Relaxed structures: Fm-3m YH2(111) on Pmn21 Cu2CdSiS4(010)

4 cells of YH2(111) on 1 of Cu2CdSiS4(010), with [1-21] along [001]; the film is strained by +3.2% and −2.1% in the plane and +0.0% along its normal. The learned potential PET-MAD placed the film on the substrate, for up to three pairs of terminations. DFT then relaxed up to 6 Å on each side of the interface, with the rest of the substrate held and the rest of the film rigid, and the same atoms of each slab alone.

The interface (8 Cd, 16 Cu, 32 H, 32 S, 8 Si and 16 Y atoms), relaxed in r2SCAN+rVV10:
112
Lattice="6.2235 0 0 0 7.5793 0 0 0 50.4" pbc="T T F"
S 0.816 1.709 7.212
S 0.82 5.879 7.211
Cu 2.896 1.845 7.952
Cu 2.897 5.731 7.957
S 4.141 7.578 7.961
Si 0.065 0.003 8.232
Cd 0.116 3.796 8.466
S 3.764 3.788 8.621
S 0.582 0.005 10.339
Cd 3.135 0.001 10.37
Si 3.155 3.791 10.678
S 1.025 3.792 10.847
Cu 0.011 1.859 11.528
Cu 0.01 5.728 11.526
S 3.961 2.068 11.658
S 3.96 5.515 11.656
S 0.84 1.698 13.679
S 0.84 5.881 13.679
Cu 3.109 1.911 13.788
Cu 3.109 5.668 13.788
S 4.133 0 14.519
Si 0.042 0 14.704
Cd 0.018 3.79 14.892
S 3.707 3.79 14.963
S 0.595 0 16.773
Cd 3.13 0 16.844
Si 3.154 3.79 17.032
S 1.022 3.79 17.217
Cu 6.221 1.879 17.948
Cu 6.221 5.7 17.948
S 3.952 2.091 18.057
S 3.952 5.488 18.057
S 0.84 1.698 20.094
S 0.84 5.881 20.094
Cu 3.109 1.911 20.203
Cu 3.109 5.668 20.203
S 4.133 0 20.934
Si 0.042 0 21.119
Cd 0.018 3.79 21.307
S 3.707 3.79 21.378
S 0.595 0 23.188
Cd 3.13 0 23.258
Si 3.154 3.79 23.447
S 1.022 3.79 23.632
Cu 6.221 1.879 24.363
Cu 6.221 5.7 24.363
S 3.952 2.091 24.472
S 3.952 5.488 24.472
S 0.795 1.714 26.553
Cu 3.053 1.892 26.581
Cu 3.053 5.687 26.581
S 0.795 5.865 26.553
S 4.113 0 27.253
Si -0.001 0 27.564
S 3.641 3.79 27.67
Cd 6.173 3.789 27.808
Cd 3.041 0 29.53
S 0.551 0 29.684
Si 3.148 3.79 29.747
S 1.024 3.79 30.156
S 4.004 2.055 30.595
S 4.004 5.525 30.595
Cu 0.042 1.855 30.955
Cu 0.041 5.724 30.955
H 3.07 0.001 32.633
H 0.072 1.854 32.581
H 0.072 5.727 32.58
H 3.093 3.79 32.79
Y 4.09 1.892 33.378
Y 1.033 3.79 33.373
Y 4.09 5.688 33.378
Y 1.031 0.001 33.458
H 5.125 0.001 34.033
H 5.134 3.79 34.012
H 2.006 1.903 34.075
H 2.006 5.678 34.075
H 0.984 0.001 35.607
H 4.099 1.9 35.603
H 1.001 3.791 35.567
H 4.099 5.681 35.603
Y 5.093 0.001 36.319
Y 1.997 1.897 36.336
Y 5.114 3.791 36.313
Y 1.997 5.685 36.336
H 2.985 0.001 37.086
H 6.103 1.896 37.082
H 2.999 3.791 37.073
H 6.103 5.685 37.082
H 5.092 0.001 38.564
H 1.98 1.896 38.564
H 5.092 3.791 38.564
H 1.98 5.686 38.564
Y 2.99 0.001 39.306
Y 6.102 1.895 39.306
Y 2.99 3.79 39.306
Y 6.102 5.685 39.306
H 0.889 0.002 40.069
H 4 1.897 40.069
H 0.889 3.792 40.069
H 4 5.686 40.069
H 2.976 -0.001 41.599
H 6.088 1.894 41.599
H 2.976 3.789 41.599
H 6.088 5.684 41.599
Y 3.981 1.893 42.268
Y 0.869 3.788 42.268
Y 3.981 5.683 42.268
Y 0.869 7.578 42.268
H 5.003 0.004 43.193
H 1.891 1.899 43.193
H 5.003 3.794 43.193
H 1.891 5.689 43.193

The strained slab of Fm-3m YH2(111) alone (32 H and 16 Y atoms), relaxed in r2SCAN+rVV10:
48
Lattice="6.2235 0 0 0 7.5793 0 0 0 24" pbc="T T F"
H 3.111 0.005 6.664
H 6.222 1.899 6.664
H 3.111 3.794 6.664
H 6.222 5.689 6.664
Y 1.016 0.005 7.602
Y 4.127 1.9 7.602
Y 1.016 3.795 7.602
Y 4.127 5.689 7.602
H 5.129 0.005 8.22
H 2.017 1.9 8.22
H 5.129 3.794 8.22
H 2.017 5.689 8.22
H 1 0.005 9.762
H 4.112 1.9 9.761
H 1 3.795 9.762
H 4.112 5.689 9.762
Y 5.115 0.005 10.504
Y 2.003 1.9 10.504
Y 5.115 3.795 10.504
Y 2.003 5.689 10.504
H 2.998 0.005 11.264
H 6.11 1.9 11.264
H 2.998 3.795 11.264
H 6.11 5.689 11.264
H 5.101 0.005 12.744
H 1.99 1.9 12.744
H 5.101 3.795 12.744
H 1.99 5.69 12.744
Y 2.999 0.005 13.486
Y 6.111 1.9 13.486
Y 2.999 3.795 13.486
Y 6.111 5.689 13.486
H 0.898 0.006 14.249
H 4.01 1.901 14.249
H 0.898 3.796 14.249
H 4.01 5.691 14.249
H 2.986 0.004 15.779
H 6.097 1.898 15.779
H 2.986 3.793 15.779
H 6.097 5.688 15.779
Y 0.878 0.003 16.448
Y 3.99 1.898 16.448
Y 0.878 3.792 16.448
Y 3.99 5.687 16.448
H 5.013 0.008 17.373
H 1.901 1.903 17.373
H 5.013 3.798 17.373
H 1.901 5.693 17.373
